Relaxed structures from a DFT study of these cases:
- tricarbonyl(1,3-cyclohexadiene)ruthenium adsorbed on a full inhibitor layer of butanal (bound by butanal → C4H7O* + ½ H2; 5.6 per nm²) on bare TiN(100)
- the reaction [C4H7O]* + Ru(chd)(CO)3 → [C4H7O]Ru(chd)(CO)2* + CO (Ru(chd)(CO)3 = tricarbonyl(1,3-cyclohexadiene)ruthenium) at a full inhibitor layer of butanal (bound by butanal → C4H7O* + ½ H2; 5.6 per nm²) on bare TiN(100)
- the reaction Ru(chd)(CO)3 → Ru(chd)(CO)2* + CO* (Ru(chd)(CO)3 = tricarbonyl(1,3-cyclohexadiene)ruthenium) at a full inhibitor layer of butanal (bound by butanal → C4H7O* + ½ H2; 5.6 per nm²) on bare TiN(100)
- tricarbonyl(1,3-cyclohexadiene)ruthenium adsorbed on a full inhibitor layer of butanal (bound by butanal → C4H7O* + ½ H2; 5.6 per nm²), less one molecule per cell, on bare TiN(100)
- the reaction Ru(chd)(CO)3 → Ru(chd)(CO)2* + CO* (Ru(chd)(CO)3 = tricarbonyl(1,3-cyclohexadiene)ruthenium) at a full inhibitor layer of butanal (bound by butanal → C4H7O* + ½ H2; 5.6 per nm²), less one molecule per cell, on bare TiN(100)
- the reaction Ru(chd)(CO)3 → C9H7O3Ru* + H* (by C-H scission, on the surface's metal atoms; Ru(chd)(CO)3 = tricarbonyl(1,3-cyclohexadiene)ruthenium) at a full inhibitor layer of butanal (bound by butanal → C4H7O* + ½ H2; 5.6 per nm²), less one molecule per cell, on bare TiN(100)
- the reaction [C4H7O]* + Ru(chd)(CO)3 → [C4H7O]Ru(chd)(CO)2* + CO (Ru(chd)(CO)3 = tricarbonyl(1,3-cyclohexadiene)ruthenium) at a full inhibitor layer of butanal (bound by butanal → C4H7O* + ½ H2; 5.6 per nm²), less one molecule per cell, on bare TiN(100)

They can include metastable forms and reference structures, such as a clean host or a free molecule. Learned potentials proposed many of the starting structures, and made any amorphous part.

A slab (C49H78N80O13RuTi80), relaxed in r2SCAN+rVV10 with the first 80 atoms held:
301
Lattice="13.3585 0 0 0 13.3585 0 0 0 30" pbc="T T F"
N 0 0 6
N 6.679 0 6
Ti 4.676 0.668 6
Ti 11.355 0.668 6
N 2.672 1.336 6
N 9.351 1.336 6
Ti 0.668 2.004 6
Ti 7.347 2.004 6
N 5.343 2.672 6
N 12.023 2.672 6
Ti 3.34 3.34 6
Ti 10.019 3.34 6
N 1.336 4.008 6
N 8.015 4.008 6
Ti 6.011 4.676 6
Ti 12.691 4.676 6
N 4.008 5.343 6
N 10.687 5.343 6
Ti 2.004 6.011 6
Ti 8.683 6.011 6
N 0 6.679 6
N 6.679 6.679 6
Ti 4.676 7.347 6
Ti 11.355 7.347 6
N 2.672 8.015 6
N 9.351 8.015 6
Ti 0.668 8.683 6
Ti 7.347 8.683 6
N 5.343 9.351 6
N 12.023 9.351 6
Ti 3.34 10.019 6
Ti 10.019 10.019 6
N 1.336 10.687 6
N 8.015 10.687 6
Ti 6.011 11.355 6
Ti 12.691 11.355 6
N 4.008 12.023 6
N 10.687 12.023 6
Ti 2.004 12.691 6
Ti 8.683 12.691 6
Ti 0 0 8.112
Ti 6.679 0 8.112
N 4.676 0.668 8.112
N 11.355 0.668 8.112
Ti 2.672 1.336 8.112
Ti 9.351 1.336 8.112
N 0.668 2.004 8.112
N 7.347 2.004 8.112
Ti 5.343 2.672 8.112
Ti 12.023 2.672 8.112
N 3.34 3.34 8.112
N 10.019 3.34 8.112
Ti 1.336 4.008 8.112
Ti 8.015 4.008 8.112
N 6.011 4.676 8.112
N 12.691 4.676 8.112
Ti 4.008 5.343 8.112
Ti 10.687 5.343 8.112
N 2.004 6.011 8.112
N 8.683 6.011 8.112
Ti 0 6.679 8.112
Ti 6.679 6.679 8.112
N 4.676 7.347 8.112
N 11.355 7.347 8.112
Ti 2.672 8.015 8.112
Ti 9.351 8.015 8.112
N 0.668 8.683 8.112
N 7.347 8.683 8.112
Ti 5.343 9.351 8.112
Ti 12.023 9.351 8.112
N 3.34 10.019 8.112
N 10.019 10.019 8.112
Ti 1.336 10.687 8.112
Ti 8.015 10.687 8.112
N 6.011 11.355 8.112
N 12.691 11.355 8.112
Ti 4.008 12.023 8.112
Ti 10.687 12.023 8.112
N 2.004 12.691 8.112
N 8.683 12.691 8.112
Ti 4.668 0.65 10.222
Ti 11.37 0.658 10.224
N 2.675 1.34 10.231
N 9.354 1.331 10.244
Ti 0.669 1.984 10.223
Ti 7.35 2.023 10.212
N 5.339 2.665 10.243
N 12.023 2.675 10.227
Ti 3.347 3.36 10.216
Ti 10.005 3.351 10.208
N 1.328 4.003 10.249
Ti 6.014 4.666 10.227
Ti 12.679 4.71 10.212
Ti 2.01 6.005 10.233
Ti 8.711 6.008 10.225
Ti 4.673 7.347 10.225
Ti 11.356 7.353 10.232
N 2.666 8.024 10.248
Ti 0.636 8.67 10.223
Ti 7.352 8.716 10.233
Ti 3.375 10.036 10.221
Ti 10.031 9.998 10.231
N 1.34 10.676 10.241
Ti 6.005 11.33 10.22
Ti 12.689 11.363 10.23
N 10.684 12.017 10.238
Ti 1.993 12.689 10.226
Ti 8.678 12.671 10.22
N 6.678 13.356 10.235
N 8.014 4.013 10.258
N 4.011 5.347 10.261
N 10.689 5.349 10.262
N 0.003 6.683 10.274
N 6.69 6.684 10.257
N 9.35 8.014 10.273
N 5.347 9.343 10.272
N 12.022 9.353 10.273
N 8.02 10.689 10.271
N 4.008 12.024 10.265
N 0.002 13.355 10.268
Ti 6.672 0.008 12.208
Ti 2.665 1.327 12.214
Ti 12.034 2.648 12.199
N 12.683 4.655 12.249
Ti 1.335 10.696 12.218
Ti 10.695 12.042 12.222
N 4.676 0.679 12.324
Ti 9.337 1.337 12.304
N 0.668 2.001 12.333
N 7.326 1.984 12.287
Ti 5.341 2.68 12.31
N 3.312 3.324 12.293
N 10.046 3.33 12.261
Ti 1.335 4.015 12.304
N 6.041 4.679 12.311
N 2.032 6.011 12.311
N 8.68 5.99 12.286
Ti 6.675 6.675 12.257
N 4.679 7.325 12.301
N 11.364 7.347 12.315
Ti 2.68 8.011 12.265
N 0.674 8.694 12.339
N 7.334 8.689 12.302
N 3.327 10.024 12.295
N 10.026 10.039 12.314
N 6.009 11.365 12.311
N 12.697 11.365 12.322
N 2.002 12.689 12.324
N 8.687 12.709 12.314
N 11.351 0.672 12.351
Ti 8.016 3.999 12.417
Ti 4.005 5.336 12.433
Ti 10.699 5.317 12.545
Ti 13.348 6.69 12.456
Ti 9.37 8.019 12.475
Ti 5.338 9.339 12.501
Ti 8.011 10.711 12.548
Ti 4.013 12.031 12.535
Ti 0.004 0.009 12.604
Ti 12.04 9.36 12.584
O 8.205 3.644 14.332
O 4.174 5.048 14.341
O 0.175 6.348 14.325
O 9.148 7.982 14.304
O 0.004 0.02 14.427
O 10.751 5.249 14.363
O 5.075 9.238 14.351
O 11.979 9.35 14.417
O 7.948 10.876 14.384
O 3.961 12.127 14.377
H 3.119 7.433 14.457
H 7.886 0.988 14.687
H 3.808 2.387 14.707
C 9.076 2.74 14.706
H 12.921 3.776 14.729
C 8.887 1.389 14.794
C 5.007 4.134 14.784
C 0.931 5.376 14.784
C 4.799 2.79 14.887
C 0.593 4.064 14.922
H 7.725 5.831 14.915
H 10.063 3.13 14.967
H 5.983 4.503 15.109
H 1.941 5.659 15.095
C 3.02 8.303 15.118
C 8.137 7.88 15.153
C 4.048 9.175 15.18
H 9.828 12.867 15.204
H 6.119 11.106 15.277
H 2.129 12.179 15.301
H 10.882 0.899 15.389
H 1.473 2.148 15.372
C 7.414 6.768 15.375
H 10.395 10.173 15.415
H 5.733 0.941 15.451
H 0.934 8.523 15.513
C 11.228 9.472 15.513
C 7.193 11.111 15.46
C 3.2 12.33 15.451
C 9.862 0.546 15.558
C 10.729 5.602 15.645
H 6.723 2.383 15.687
H 7.918 8.793 15.708
C 13.141 13.302 15.74
C 5.711 1.989 15.768
C 1.445 3.169 15.772
H 2.467 3.548 15.761
H 10.385 6.619 15.823
H 12.993 11.227 15.835
H 4.065 9.935 15.963
H 5.434 6.387 16.12
C 1.855 8.3 16.066
H 13.128 0.906 16.247
H 11.456 3.796 16.427
H 1.705 7.282 16.443
C 12.957 12.154 16.4
C 6.407 6.73 16.481
C 11.422 8.787 16.646
C 11.102 4.799 16.65
H 12.232 8.062 16.694
C 7.704 11.289 16.684
C 3.691 12.67 16.651
H 4.763 12.81 16.742
H 8.785 11.294 16.791
H 6.246 7.75 16.851
H 2.043 10.286 16.942
C 9.527 0.598 17.051
H 8.464 0.41 17.206
C 5.261 2.09 17.225
C 0.96 3.142 17.225
H 4.211 1.817 17.327
H 13.3 2.757 17.313
H 7.095 4.818 17.257
C 1.978 9.242 17.254
H 9.749 1.592 17.449
O 3.53 5.212 17.37
H 5.37 3.122 17.565
H 0.962 4.152 17.64
C 6.895 5.831 17.62
H 10.087 13.215 17.624
H 9.738 8.082 17.748
H 9.89 9.811 17.699
H 5.846 11.163 17.704
H 1.85 12.473 17.67
H 1.608 2.513 17.843
C 10.478 8.896 17.801
H 2.871 9.018 17.846
H 5.851 1.443 17.882
H 1.105 9.139 17.903
C 6.885 11.42 17.926
C 12.666 12.045 17.862
C 2.854 12.847 17.873
H 7.833 6.214 18.032
H 11.682 11.571 17.978
H 2.735 0.556 18.103
C 11.077 5.201 18.086
H 10.585 6.171 18.182
H 12.006 0.72 18.275
H 0.005 11.321 18.305
H 6.875 12.461 18.281
H 6.164 5.768 18.43
H 12.103 5.34 18.456
C 3.468 5.549 18.463
H 0.345 0.432 18.639
H 9.346 4.018 18.648
C 12.71 13.34 18.662
H 7.406 9.483 18.764
H 10.889 3.207 18.926
H 3.556 11.09 18.948
C 10.377 4.172 18.973
C 7.403 10.535 19.06
C 3.439 12.163 19.107
C 11.147 8.847 19.17
H 11.684 7.909 19.306
H 11.871 9.656 19.291
H 8.426 10.808 19.33
H 4.424 12.57 19.348
H 3.639 2.701 19.476
H 5.792 3.504 19.702
H 12.449 13.15 19.705
H 6.779 10.634 19.95
H 10.365 4.491 20.018
H 10.408 8.93 19.97
H 2.794 12.309 19.977
O 4.647 8.782 20.123
C 4.135 7.759 20.197
Ru 3.342 6.023 20.306
C 1.563 6.719 20.275
O 0.481 7.098 20.275
C 3.84 2.984 20.512
C 5.247 3.583 20.644
H 1.757 3.655 20.817
C 2.786 3.97 20.969
H 6.115 5.584 20.994
H 3.753 2.063 21.102
C 5.181 5.034 21.068
H 5.833 3.024 21.385
C 3.032 4.804 22.107
C 4.32 5.389 22.161
H 2.26 5.079 22.817
H 4.577 6.119 22.918

A slab (C49H78N80O13RuTi80), relaxed in r2SCAN+rVV10 with the first 80 atoms held:
301
Lattice="13.3585 0 0 0 13.3585 0 0 0 30" pbc="T T F"
N 0 0 6
N 6.679 0 6
Ti 4.676 0.668 6
Ti 11.355 0.668 6
N 2.672 1.336 6
N 9.351 1.336 6
Ti 0.668 2.004 6
Ti 7.347 2.004 6
N 5.343 2.672 6
N 12.023 2.672 6
Ti 3.34 3.34 6
Ti 10.019 3.34 6
N 1.336 4.008 6
N 8.015 4.008 6
Ti 6.011 4.676 6
Ti 12.691 4.676 6
N 4.008 5.343 6
N 10.687 5.343 6
Ti 2.004 6.011 6
Ti 8.683 6.011 6
N 0 6.679 6
N 6.679 6.679 6
Ti 4.676 7.347 6
Ti 11.355 7.347 6
N 2.672 8.015 6
N 9.351 8.015 6
Ti 0.668 8.683 6
Ti 7.347 8.683 6
N 5.343 9.351 6
N 12.023 9.351 6
Ti 3.34 10.019 6
Ti 10.019 10.019 6
N 1.336 10.687 6
N 8.015 10.687 6
Ti 6.011 11.355 6
Ti 12.691 11.355 6
N 4.008 12.023 6
N 10.687 12.023 6
Ti 2.004 12.691 6
Ti 8.683 12.691 6
Ti 0 0 8.112
Ti 6.679 0 8.112
N 4.676 0.668 8.112
N 11.355 0.668 8.112
Ti 2.672 1.336 8.112
Ti 9.351 1.336 8.112
N 0.668 2.004 8.112
N 7.347 2.004 8.112
Ti 5.343 2.672 8.112
Ti 12.023 2.672 8.112
N 3.34 3.34 8.112
N 10.019 3.34 8.112
Ti 1.336 4.008 8.112
Ti 8.015 4.008 8.112
N 6.011 4.676 8.112
N 12.691 4.676 8.112
Ti 4.008 5.343 8.112
Ti 10.687 5.343 8.112
N 2.004 6.011 8.112
N 8.683 6.011 8.112
Ti 0 6.679 8.112
Ti 6.679 6.679 8.112
N 4.676 7.347 8.112
N 11.355 7.347 8.112
Ti 2.672 8.015 8.112
Ti 9.351 8.015 8.112
N 0.668 8.683 8.112
N 7.347 8.683 8.112
Ti 5.343 9.351 8.112
Ti 12.023 9.351 8.112
N 3.34 10.019 8.112
N 10.019 10.019 8.112
Ti 1.336 10.687 8.112
Ti 8.015 10.687 8.112
N 6.011 11.355 8.112
N 12.691 11.355 8.112
Ti 4.008 12.023 8.112
Ti 10.687 12.023 8.112
N 2.004 12.691 8.112
N 8.683 12.691 8.112
N 6.679 0 10.23
Ti 4.667 0.653 10.218
Ti 11.367 0.659 10.218
N 2.673 1.341 10.228
N 9.353 1.332 10.24
Ti 0.667 1.984 10.221
Ti 7.349 2.026 10.21
N 5.338 2.668 10.239
N 12.022 2.676 10.226
Ti 3.346 3.364 10.211
Ti 10.003 3.353 10.208
N 1.327 4.007 10.25
Ti 6.015 4.672 10.236
Ti 12.677 4.71 10.209
Ti 2.011 6.016 10.241
Ti 8.705 6.005 10.231
Ti 4.669 7.341 10.233
Ti 11.357 7.355 10.231
Ti 0.645 8.667 10.231
Ti 7.352 8.708 10.231
Ti 3.368 10.028 10.228
Ti 10.032 9.999 10.227
N 1.34 10.677 10.239
Ti 6.005 11.334 10.213
Ti 12.69 11.36 10.232
N 10.685 12.017 10.234
Ti 1.997 12.689 10.224
Ti 8.68 12.672 10.216
N 8.012 4.013 10.264
N 4.009 5.347 10.269
N 10.687 5.35 10.261
N 0.003 6.683 10.277
N 6.688 6.684 10.267
N 2.668 8.023 10.266
N 9.35 8.012 10.273
N 5.347 9.342 10.268
N 12.026 9.352 10.274
N 8.02 10.688 10.266
N 4.008 12.025 10.262
N 0.002 13.354 10.264
Ti 6.674 0.007 12.201
Ti 2.663 1.331 12.208
Ti 12.032 2.651 12.199
N 12.676 4.651 12.24
Ti 1.335 10.701 12.215
Ti 10.695 12.04 12.218
N 4.675 0.682 12.315
N 11.349 0.674 12.341
Ti 9.34 1.332 12.296
N 0.666 2.002 12.342
N 7.324 1.981 12.286
Ti 5.336 2.678 12.301
N 3.308 3.323 12.278
N 10.044 3.329 12.26
Ti 1.328 4.007 12.296
N 6.039 4.675 12.325
N 2.027 6.011 12.329
N 8.679 5.985 12.287
Ti 6.674 6.669 12.294
N 4.676 7.321 12.312
N 11.36 7.352 12.319
Ti 2.686 8.009 12.33
N 0.675 8.693 12.35
N 7.333 8.7 12.289
N 3.331 10.048 12.279
N 10.027 10.037 12.305
N 6.012 11.371 12.302
N 12.697 11.365 12.327
N 2.007 12.692 12.322
N 8.687 12.709 12.31
Ti 8.017 3.989 12.435
Ti 5.363 9.359 12.448
Ti 3.998 5.333 12.451
Ti 10.69 5.316 12.545
Ti 13.345 6.681 12.457
Ti 9.378 8.025 12.459
Ti 8.016 10.714 12.537
Ti 4.017 12.052 12.535
Ti 0.002 0.016 12.561
Ti 12.037 9.361 12.598
O 8.225 3.589 14.345
O 0.101 6.279 14.318
O 9.095 7.949 14.298
O 5.068 9.194 14.334
O 4.137 4.962 14.352
O 10.721 5.248 14.363
O 11.967 9.386 14.414
O 7.947 10.839 14.361
O 4.021 12.151 14.384
O 0.006 13.33 14.414
H 7.939 0.928 14.7
H 3.709 2.323 14.698
C 9.113 2.69 14.701
H 12.813 3.737 14.723
C 8.939 1.337 14.789
C 4.965 4.023 14.761
C 0.844 5.308 14.812
C 3.832 9.183 14.782
C 4.719 2.687 14.86
H 10.103 3.088 14.937
C 7.944 7.827 14.942
C 0.483 4.005 14.951
H 7.783 5.719 15.03
H 3.371 7.112 14.975
C 2.996 8.133 15.01
H 3.423 10.17 14.982
H 5.962 4.363 15.056
H 1.845 5.599 15.148
H 9.898 12.809 15.094
H 5.666 0.799 15.24
C 7.31 6.674 15.249
H 10.963 0.834 15.287
H 0.851 8.005 15.29
H 7.5 8.768 15.26
H 0.317 11.494 15.295
H 1.268 2.052 15.363
H 6.456 11.828 15.374
C 9.949 0.475 15.487
C 7.364 11.229 15.493
C 3.46 12.532 15.53
C 13.351 12.524 15.477
H 2.738 13.353 15.452
C 5.654 1.819 15.645
H 6.66 2.227 15.56
C 10.59 5.602 15.638
C 11.423 9.621 15.607
H 1.574 9.532 15.742
H 10.873 10.563 15.68
C 1.296 3.064 15.788
H 2.334 3.4 15.791
H 10.159 6.59 15.785
C 1.726 8.445 15.764
H 5.299 6.224 15.924
C 6.206 6.723 16.266
H 5.931 7.769 16.433
H 11.392 3.858 16.486
H 12.064 7.855 16.513
C 11.516 8.785 16.647
C 10.95 4.832 16.674
H 8.71 10.226 16.71
C 7.833 10.868 16.694
C 3.701 11.946 16.712
C 12.952 12.917 16.692
H 12.626 0.588 16.81
H 4.411 11.122 16.75
C 9.673 0.451 16.992
C 5.267 1.775 17.122
H 8.625 0.21 17.18
C 0.8 3.013 17.238
C 1.801 7.985 17.219
H 4.238 1.434 17.253
H 13.127 2.661 17.3
H 1.864 6.896 17.28
H 9.874 1.434 17.425
H 6.902 5.028 17.437
O 3.603 4.802 17.5
H 10.285 13.066 17.505
H 5.351 2.776 17.55
C 6.675 6.09 17.578
H 5.922 1.099 17.679
H 0.835 4.009 17.687
H 2.684 8.399 17.714
H 1.419 2.339 17.838
H 0.914 8.298 17.774
H 0.149 11.162 17.77
H 6.385 11.921 17.841
H 2.419 13.236 17.8
H 7.59 6.573 17.934
H 11.831 11.593 17.921
C 12.84 12.022 17.883
H 9.959 8.352 18.029
C 10.833 9.017 17.955
H 10.428 10.034 17.988
C 7.209 11.218 18
C 2.976 12.307 17.964
C 10.781 5.236 18.099
H 10.272 6.203 18.143
H 5.895 9.494 18.194
H 2.218 11.539 18.164
H 5.917 6.175 18.36
H 9.013 4.035 18.492
C 3.448 5.113 18.591
H 11.763 5.38 18.566
H 7.941 11.734 18.634
C 6.709 9.976 18.743
H 7.512 9.242 18.847
H 10.53 3.243 18.924
C 10.006 4.202 18.916
H 4.631 13.173 19.092
H 12.132 7.758 19.152
C 11.729 8.772 19.167
H 12.573 9.465 19.178
C 3.859 12.411 19.206
C 13.085 12.749 19.202
H 0.723 13.19 19.243
H 12.362 0.201 19.327
H 4.351 11.458 19.405
H 6.042 3.664 19.537
H 4.183 2.295 19.608
H 6.345 10.223 19.742
H 9.889 4.525 19.953
H 11.175 8.898 20.1
H 12.977 12.072 20.052
H 3.26 12.663 20.084
C 3.577 7.425 20.343
O 3.82 8.545 20.291
Ru 3.241 5.544 20.436
C 1.344 5.779 20.457
O 0.201 5.874 20.476
C 4.412 2.687 20.6
C 5.646 3.6 20.552
H 6.092 5.734 20.897
C 5.312 4.993 21.04
H 2.262 2.893 21.062
C 3.204 3.429 21.13
H 4.603 1.813 21.235
H 6.454 3.189 21.169
C 4.487 5.154 22.202
C 3.351 4.311 22.25
H 4.642 5.934 22.938
H 2.601 4.42 23.024

A slab (C40H70N80O10Ti80), relaxed in r2SCAN+rVV10 with the first 80 atoms held:
280
Lattice="13.3585 0 0 0 13.3585 0 0 0 27.5" pbc="T T F"
N 0 0 6
N 6.679 0 6
Ti 4.676 0.668 6
Ti 11.355 0.668 6
N 2.672 1.336 6
N 9.351 1.336 6
Ti 0.668 2.004 6
Ti 7.347 2.004 6
N 5.343 2.672 6
N 12.023 2.672 6
Ti 3.34 3.34 6
Ti 10.019 3.34 6
N 1.336 4.008 6
N 8.015 4.008 6
Ti 6.011 4.676 6
Ti 12.691 4.676 6
N 4.008 5.343 6
N 10.687 5.343 6
Ti 2.004 6.011 6
Ti 8.683 6.011 6
N 0 6.679 6
N 6.679 6.679 6
Ti 4.676 7.347 6
Ti 11.355 7.347 6
N 2.672 8.015 6
N 9.351 8.015 6
Ti 0.668 8.683 6
Ti 7.347 8.683 6
N 5.343 9.351 6
N 12.023 9.351 6
Ti 3.34 10.019 6
Ti 10.019 10.019 6
N 1.336 10.687 6
N 8.015 10.687 6
Ti 6.011 11.355 6
Ti 12.691 11.355 6
N 4.008 12.023 6
N 10.687 12.023 6
Ti 2.004 12.691 6
Ti 8.683 12.691 6
Ti 0 0 8.112
Ti 6.679 0 8.112
N 4.676 0.668 8.112
N 11.355 0.668 8.112
Ti 2.672 1.336 8.112
Ti 9.351 1.336 8.112
N 0.668 2.004 8.112
N 7.347 2.004 8.112
Ti 5.343 2.672 8.112
Ti 12.023 2.672 8.112
N 3.34 3.34 8.112
N 10.019 3.34 8.112
Ti 1.336 4.008 8.112
Ti 8.015 4.008 8.112
N 6.011 4.676 8.112
N 12.691 4.676 8.112
Ti 4.008 5.343 8.112
Ti 10.687 5.343 8.112
N 2.004 6.011 8.112
N 8.683 6.011 8.112
Ti 0 6.679 8.112
Ti 6.679 6.679 8.112
N 4.676 7.347 8.112
N 11.355 7.347 8.112
Ti 2.672 8.015 8.112
Ti 9.351 8.015 8.112
N 0.668 8.683 8.112
N 7.347 8.683 8.112
Ti 5.343 9.351 8.112
Ti 12.023 9.351 8.112
N 3.34 10.019 8.112
N 10.019 10.019 8.112
Ti 1.336 10.687 8.112
Ti 8.015 10.687 8.112
N 6.011 11.355 8.112
N 12.691 11.355 8.112
Ti 4.008 12.023 8.112
Ti 10.687 12.023 8.112
N 2.004 12.691 8.112
N 8.683 12.691 8.112
N 6.679 0 10.23
Ti 4.666 0.652 10.218
Ti 11.367 0.659 10.219
N 2.673 1.341 10.228
N 9.353 1.332 10.24
Ti 0.667 1.984 10.221
Ti 7.35 2.026 10.21
N 5.338 2.668 10.24
N 12.021 2.676 10.226
Ti 3.346 3.364 10.211
Ti 10.003 3.353 10.208
N 1.327 4.006 10.249
Ti 6.015 4.672 10.235
Ti 12.677 4.71 10.208
Ti 2.011 6.015 10.241
Ti 8.706 6.005 10.23
Ti 4.67 7.342 10.233
Ti 11.357 7.355 10.231
Ti 0.645 8.667 10.231
Ti 7.353 8.708 10.231
Ti 3.369 10.029 10.227
Ti 10.032 9.998 10.228
N 1.34 10.677 10.24
Ti 6.006 11.334 10.213
Ti 12.69 11.36 10.232
N 10.685 12.016 10.235
Ti 1.997 12.689 10.224
Ti 8.68 12.671 10.216
N 8.012 4.013 10.264
N 4.01 5.347 10.268
N 10.687 5.35 10.261
N 0.002 6.683 10.277
N 6.688 6.684 10.266
N 2.668 8.023 10.266
N 9.35 8.012 10.273
N 5.347 9.342 10.267
N 12.025 9.352 10.274
N 8.021 10.688 10.266
N 4.008 12.025 10.262
N 0.002 13.354 10.264
Ti 6.674 0.006 12.201
Ti 2.664 1.331 12.208
Ti 12.032 2.65 12.198
N 12.676 4.65 12.239
Ti 1.336 10.701 12.215
Ti 10.695 12.04 12.219
N 4.675 0.682 12.316
N 11.349 0.674 12.341
Ti 9.338 1.333 12.296
N 0.666 2.001 12.341
N 7.324 1.982 12.285
Ti 5.338 2.676 12.301
N 3.309 3.321 12.28
N 10.043 3.329 12.26
Ti 1.328 4.008 12.296
N 6.039 4.675 12.326
N 2.027 6.011 12.329
N 8.679 5.986 12.287
Ti 6.674 6.669 12.291
N 4.677 7.321 12.313
N 11.36 7.352 12.319
Ti 2.686 8.009 12.329
N 0.676 8.693 12.349
N 7.333 8.699 12.289
N 3.33 10.046 12.281
N 10.027 10.036 12.306
N 6.013 11.371 12.301
N 12.697 11.365 12.327
N 2.008 12.692 12.323
N 8.687 12.708 12.311
Ti 8.017 3.991 12.435
Ti 3.999 5.331 12.445
Ti 5.362 9.361 12.447
Ti 10.69 5.316 12.546
Ti 13.345 6.683 12.454
Ti 9.377 8.024 12.465
Ti 8.016 10.713 12.539
Ti 4.017 12.051 12.537
Ti 0.002 0.015 12.561
Ti 12.038 9.361 12.6
O 8.221 3.591 14.345
O 4.129 4.959 14.349
O 0.095 6.28 14.317
O 9.092 7.944 14.303
O 5.073 9.215 14.329
O 10.721 5.248 14.362
O 11.974 9.383 14.415
O 7.95 10.836 14.363
O 4.022 12.153 14.385
O 0.005 13.327 14.413
H 7.913 0.941 14.706
H 3.719 2.317 14.71
C 9.105 2.687 14.699
H 12.836 3.725 14.719
C 8.919 1.337 14.79
C 4.961 4.028 14.772
C 0.849 5.314 14.803
C 3.848 9.179 14.805
C 4.722 2.692 14.886
H 10.1 3.079 14.929
C 0.504 4.006 14.941
H 3.437 7.097 14.938
C 7.941 7.822 14.949
H 7.791 5.714 15.045
C 3.041 8.107 15.025
H 3.431 10.154 15.046
H 5.952 4.378 15.071
H 1.848 5.613 15.133
H 9.865 12.8 15.086
H 5.679 0.823 15.328
H 10.941 0.817 15.279
H 1.333 2.069 15.334
C 7.315 6.668 15.264
H 7.492 8.763 15.257
H 0.339 11.496 15.297
H 0.924 7.875 15.406
H 6.494 11.851 15.4
H 2.709 13.324 15.449
C 9.925 0.464 15.482
C 7.388 11.229 15.504
C 3.455 12.525 15.53
C 13.353 12.52 15.476
C 10.601 5.595 15.641
C 11.435 9.605 15.613
C 5.642 1.849 15.714
H 6.647 2.266 15.657
H 10.873 10.54 15.694
C 1.33 3.074 15.775
H 2.36 3.435 15.792
H 5.268 6.267 15.825
H 10.168 6.581 15.798
C 1.801 8.343 15.848
H 1.594 9.421 15.867
C 6.175 6.704 16.242
H 11.413 3.845 16.465
H 5.931 7.748 16.457
H 12.105 7.842 16.504
C 11.546 8.764 16.647
C 10.973 4.817 16.666
H 8.72 10.184 16.701
C 7.858 10.846 16.697
C 3.717 11.953 16.714
C 12.938 12.907 16.688
H 12.594 0.572 16.802
H 4.452 11.152 16.753
C 9.655 0.438 16.987
H 8.606 0.207 17.18
C 5.199 1.821 17.177
C 0.818 2.988 17.216
H 4.181 1.441 17.276
H 13.14 2.648 17.255
H 6.809 4.931 17.328
H 2.225 6.778 17.3
C 1.986 7.845 17.283
H 9.868 1.418 17.423
C 6.541 5.971 17.533
H 10.262 13.046 17.496
H 5.229 2.829 17.598
H 0.862 3.97 17.693
H 5.858 1.18 17.768
H 1.419 2.288 17.802
H 2.808 8.372 17.776
H 0.144 11.156 17.763
H 2.395 13.201 17.803
H 1.077 7.995 17.869
H 11.824 11.579 17.917
H 6.447 11.926 17.868
C 12.832 12.012 17.878
H 7.403 6.439 18.017
H 10.01 8.307 18.046
C 10.874 8.982 17.963
H 10.459 9.994 18.006
C 7.255 11.201 18.011
C 2.978 12.289 17.965
C 10.811 5.201 18.098
H 5.707 5.972 18.239
H 10.304 6.168 18.159
H 5.906 9.506 18.2
H 2.24 11.5 18.159
H 9.044 3.996 18.472
H 11.797 5.335 18.563
H 8.006 11.694 18.642
C 6.733 9.964 18.748
H 7.521 9.212 18.838
H 10.561 3.195 18.889
C 10.037 4.154 18.899
H 12.194 7.728 19.141
H 12.637 9.434 19.15
H 4.588 13.214 19.109
C 11.792 8.744 19.161
C 3.853 12.416 19.21
C 13.075 12.738 19.198
H 0.712 13.182 19.239
H 12.35 0.188 19.325
H 4.392 11.485 19.394
H 6.388 10.212 19.754
H 9.92 4.457 19.941
H 12.969 12.06 20.047
H 11.256 8.874 20.103
H 3.243 12.625 20.091
